Relaxed structures: I4/mmm In(101) on Fd-3m LaPt2(111)

3 cells of In(101) on 1 of LaPt2(111), with [13-1] along [10-1]; the film is strained by −3.7% and −4.3% in the plane and +6.2% along its normal. The learned potential PET-MAD placed the film on the substrate, for up to three pairs of terminations. DFT then relaxed up to 6 Å on each side of the interface, with the rest of the substrate held and the rest of the film rigid, and the same atoms of each slab alone.

The interface (15 In, 6 La and 12 Pt atoms), relaxed in r2SCAN+rVV10:
33
Lattice="5.516 0 0 -2.758 4.777 0 0 0 40.32" pbc="T T F"
La -0.005 3.196 7.119
Pt 1.378 0.788 8.625
Pt 4.158 0.794 8.633
Pt 2.763 3.201 8.63
La 0.001 3.188 10.395
Pt 2.758 1.591 10.89
La 5.513 0.003 11.451
Pt 2.758 0 13.137
Pt -1.379 2.389 13.137
Pt 1.379 2.389 13.137
La -2.749 4.775 14.839
Pt 0.003 3.185 15.377
La 2.757 1.595 15.928
Pt 0.021 1.584 17.59
Pt -1.365 3.972 17.596
Pt 1.395 3.979 17.593
La 2.785 1.583 19.274
Pt -2.73 4.77 19.86
In -0.772 1.608 21.996
In 1.851 3.24 22.011
In -0.897 4.7 22.002
In 1.018 1.536 24.722
In -1.759 3.111 24.707
In 0.993 4.72 24.72
In 3.857 0.034 27.743
In 1.099 1.626 27.743
In -1.659 3.218 27.743
In 0.192 0.01 30.563
In 2.95 1.602 30.563
In 0.192 3.195 30.563
In 2.043 0.01 33.385
In -0.715 1.602 33.385
In 2.043 3.194 33.385

The strained slab of I4/mmm In(101) alone (15 In atoms), relaxed in r2SCAN+rVV10:
15
Lattice="5.516 0 0 -2.758 4.777 0 0 0 25.6" pbc="T T F"
In 1.374 0.015 7.16
In 4.132 1.607 7.16
In 1.374 3.199 7.16
In 3.218 0.004 9.982
In 0.46 1.596 9.982
In 3.218 3.188 9.982
In 2.308 1.584 12.799
In -0.45 3.177 12.799
In 2.308 4.769 12.799
In 4.16 1.561 15.619
In 1.402 3.153 15.619
In -1.356 4.745 15.619
In 0.495 1.56 18.44
In 3.253 3.153 18.44
In 0.495 4.745 18.44

The interface (15 In, 6 La and 12 Pt atoms), relaxed in r2SCAN+rVV10:
33
Lattice="5.516 0 0 -2.758 4.777 0 0 0 40.32" pbc="T T F"
Pt 1.356 0.787 7.209
Pt 4.162 0.788 7.208
Pt 2.757 3.219 7.213
La -0.003 3.188 8.256
Pt 2.757 1.59 9.389
La 5.512 0.001 9.871
Pt 2.758 0 11.583
Pt -1.379 2.389 11.583
Pt 1.379 2.389 11.583
La 0 0 13.272
Pt -0.004 3.186 13.809
La 2.748 1.597 14.332
Pt -0.001 1.602 16.07
Pt -1.378 3.977 16.072
Pt 1.368 3.978 16.069
La 2.759 1.591 17.649
Pt 5.508 0.001 18.304
La 0.003 3.184 18.956
In -2.745 4.763 20.946
In 2.776 1.569 21.222
In -0.04 3.171 22.159
In -2.661 4.772 24.078
In 2.864 1.574 24.35
In 0.142 3.164 24.977
In 1.924 0.065 27.474
In -0.834 1.657 27.474
In 1.924 3.249 27.474
In 3.776 0.041 30.294
In 1.018 1.633 30.294
In -1.74 3.226 30.294
In 0.111 0.041 33.116
In 2.869 1.633 33.116
In 0.111 3.225 33.116

The interface (15 In, 6 La and 12 Pt atoms), relaxed in r2SCAN+rVV10:
33
Lattice="5.516 0 0 -2.758 4.777 0 0 0 40.32" pbc="T T F"
Pt 0.014 0.025 6.948
La -0.004 3.19 7.241
Pt 1.386 0.787 9.165
Pt 4.141 0.802 9.16
Pt 2.751 3.185 9.154
La -0.001 3.184 10.77
Pt 2.757 1.59 11.383
La 2.754 4.776 11.934
Pt 2.758 0 13.612
Pt -1.379 2.389 13.612
Pt 1.379 2.389 13.612
La -0.002 0.004 15.354
Pt 0.008 3.181 15.846
La 2.738 1.607 16.355
Pt -0.014 1.625 18.125
Pt -1.385 3.992 18.065
Pt 1.349 3.988 18.124
La 2.761 1.596 19.643
In -2.705 4.753 20.492
In -0.023 3.191 20.939
In 3.686 0.999 22.707
In -0.242 3.331 24.202
In -0.041 0.207 24.983
In 2.438 1.981 25.205
In 1.373 0.425 27.784
In 4.131 2.018 27.784
In 1.373 3.61 27.784
In 3.224 0.402 30.604
In 0.467 1.994 30.604
In 3.224 3.586 30.604
In 5.076 0.402 33.425
In 2.318 1.994 33.425
In -0.44 3.586 33.425

The slab of Fd-3m LaPt2(111) alone (6 La and 12 Pt atoms), relaxed in r2SCAN+rVV10:
18
Lattice="5.516 0 0 -2.758 4.777 0 0 0 25.92" pbc="T T F"
Pt 0.014 0.025 6.611
La -0.004 3.19 6.904
Pt 1.386 0.787 8.828
Pt 4.141 0.802 8.823
Pt 2.751 3.185 8.817
La -0.001 3.184 10.433
Pt 2.757 1.59 11.046
La 2.754 4.776 11.597
Pt 2.758 0 13.275
Pt -1.379 2.389 13.275
Pt 1.379 2.389 13.275
La -2.749 4.771 14.983
Pt 0.001 3.186 15.536
La 2.756 1.587 16.005
Pt 0.12 1.563 17.765
Pt -1.47 3.856 17.771
Pt 1.317 4.085 17.781
La 2.761 1.558 19.265
